Relaxed structures from a DFT study of chain-C6 adsorbed on Mo(110)

They can include metastable forms and reference structures, such as a clean host or a free molecule. Learned potentials proposed many of the starting structures, and made any amorphous part.

A slab (C6Mo64), relaxed in rev-vdW-DF2 with the first 32 atoms held:
70
Lattice="10.9074 0 0 -3.6358 10.2836 0 0 0 22.5" pbc="T T F"
Mo 0 0 6
Mo 2.727 0 6
Mo 5.454 0 6
Mo 8.181 0 6
Mo -0.909 2.571 6
Mo 1.818 2.571 6
Mo 4.545 2.571 6
Mo 7.272 2.571 6
Mo -1.818 5.142 6
Mo 0.909 5.142 6
Mo 3.636 5.142 6
Mo 6.363 5.142 6
Mo -2.727 7.713 6
Mo 0 7.713 6
Mo 2.727 7.713 6
Mo 5.454 7.713 6
Mo 0.909 1.285 8.226
Mo 3.636 1.285 8.226
Mo 6.363 1.285 8.226
Mo 9.089 1.285 8.226
Mo 0 3.856 8.226
Mo 2.727 3.856 8.226
Mo 5.454 3.856 8.226
Mo 8.181 3.856 8.226
Mo -0.909 6.427 8.226
Mo 1.818 6.427 8.226
Mo 4.545 6.427 8.226
Mo 7.272 6.427 8.226
Mo -1.818 8.998 8.226
Mo 0.909 8.998 8.226
Mo 3.636 8.998 8.226
Mo 6.363 8.998 8.226
Mo -0.884 2.606 10.419
Mo 1.824 2.591 10.44
Mo -1.801 5.155 10.44
Mo 5.433 7.699 10.437
Mo 1.812 10.26 10.437
Mo -0.001 0.002 10.481
Mo 2.717 0.005 10.477
Mo 4.545 2.565 10.48
Mo 7.274 2.571 10.481
Mo 3.629 5.136 10.459
Mo 6.371 5.134 10.477
Mo 0.921 5.159 10.457
Mo -0.003 7.704 10.459
Mo 2.723 7.707 10.463
Mo 8.175 7.711 10.48
Mo 4.538 10.275 10.5
Mo 3.624 1.271 12.596
Mo 9.177 1.408 12.631
Mo 2.696 3.837 12.596
Mo 0.019 3.883 12.57
Mo -0.917 6.391 12.596
Mo 4.543 6.445 12.596
Mo 7.262 6.411 12.597
Mo 1.839 6.458 12.595
Mo 0.926 9.002 12.596
Mo 6.257 1.227 12.673
Mo 0.915 1.266 12.673
Mo 5.356 3.909 12.716
Mo 8.161 3.856 12.673
Mo -1.736 8.924 12.716
Mo 6.343 8.879 12.674
Mo 3.653 9.022 12.708
C 6.662 2.983 13.984
C -3.044 9.846 13.984
C 10.3 0.216 14.197
C 7.756 0.633 14.188
C 7.678 2.07 14.197
C 5.283 10.094 14.188

A slab (C6Mo64), relaxed in rev-vdW-DF2 with the first 32 atoms held:
70
Lattice="10.9074 0 0 -3.6358 10.2836 0 0 0 22.5" pbc="T T F"
Mo 0 0 6
Mo 2.727 0 6
Mo 5.454 0 6
Mo 8.181 0 6
Mo -0.909 2.571 6
Mo 1.818 2.571 6
Mo 4.545 2.571 6
Mo 7.272 2.571 6
Mo -1.818 5.142 6
Mo 0.909 5.142 6
Mo 3.636 5.142 6
Mo 6.363 5.142 6
Mo -2.727 7.713 6
Mo 0 7.713 6
Mo 2.727 7.713 6
Mo 5.454 7.713 6
Mo 0.909 1.285 8.226
Mo 3.636 1.285 8.226
Mo 6.363 1.285 8.226
Mo 9.089 1.285 8.226
Mo 0 3.856 8.226
Mo 2.727 3.856 8.226
Mo 5.454 3.856 8.226
Mo 8.181 3.856 8.226
Mo -0.909 6.427 8.226
Mo 1.818 6.427 8.226
Mo 4.545 6.427 8.226
Mo 7.272 6.427 8.226
Mo -1.818 8.998 8.226
Mo 0.909 8.998 8.226
Mo 3.636 8.998 8.226
Mo 6.363 8.998 8.226
Mo 2.725 0.022 10.441
Mo 10.864 0.004 10.401
Mo 3.664 5.146 10.447
Mo 8.17 7.681 10.436
Mo 8.167 -0.001 10.45
Mo 1.825 2.577 10.491
Mo 4.557 2.585 10.465
Mo 7.274 2.574 10.458
Mo 9.99 2.583 10.462
Mo -1.82 5.147 10.48
Mo 0.926 5.136 10.491
Mo 6.356 5.127 10.451
Mo -0.002 7.725 10.489
Mo 2.738 7.703 10.463
Mo 5.46 7.698 10.483
Mo 1.822 10.273 10.466
Mo -1.973 9.111 12.498
Mo 6.345 1.285 12.605
Mo 9.065 1.29 12.609
Mo 5.491 3.868 12.603
Mo 8.221 3.901 12.604
Mo 1.909 6.388 12.605
Mo 4.585 6.409 12.607
Mo 3.617 8.988 12.618
Mo 6.281 9.066 12.597
Mo 3.707 1.168 12.684
Mo 0.734 1.322 12.662
Mo 2.762 3.822 12.666
Mo -0.044 3.923 12.749
Mo -0.734 6.466 12.707
Mo 7.387 6.547 12.728
Mo 0.971 8.902 12.727
C 1.335 2.945 14.002
C -2.156 7.522 13.992
C 2.198 0.494 14.234
C -0.943 8.222 14.172
C -0.586 9.627 14.167
C 2.169 1.879 14.285
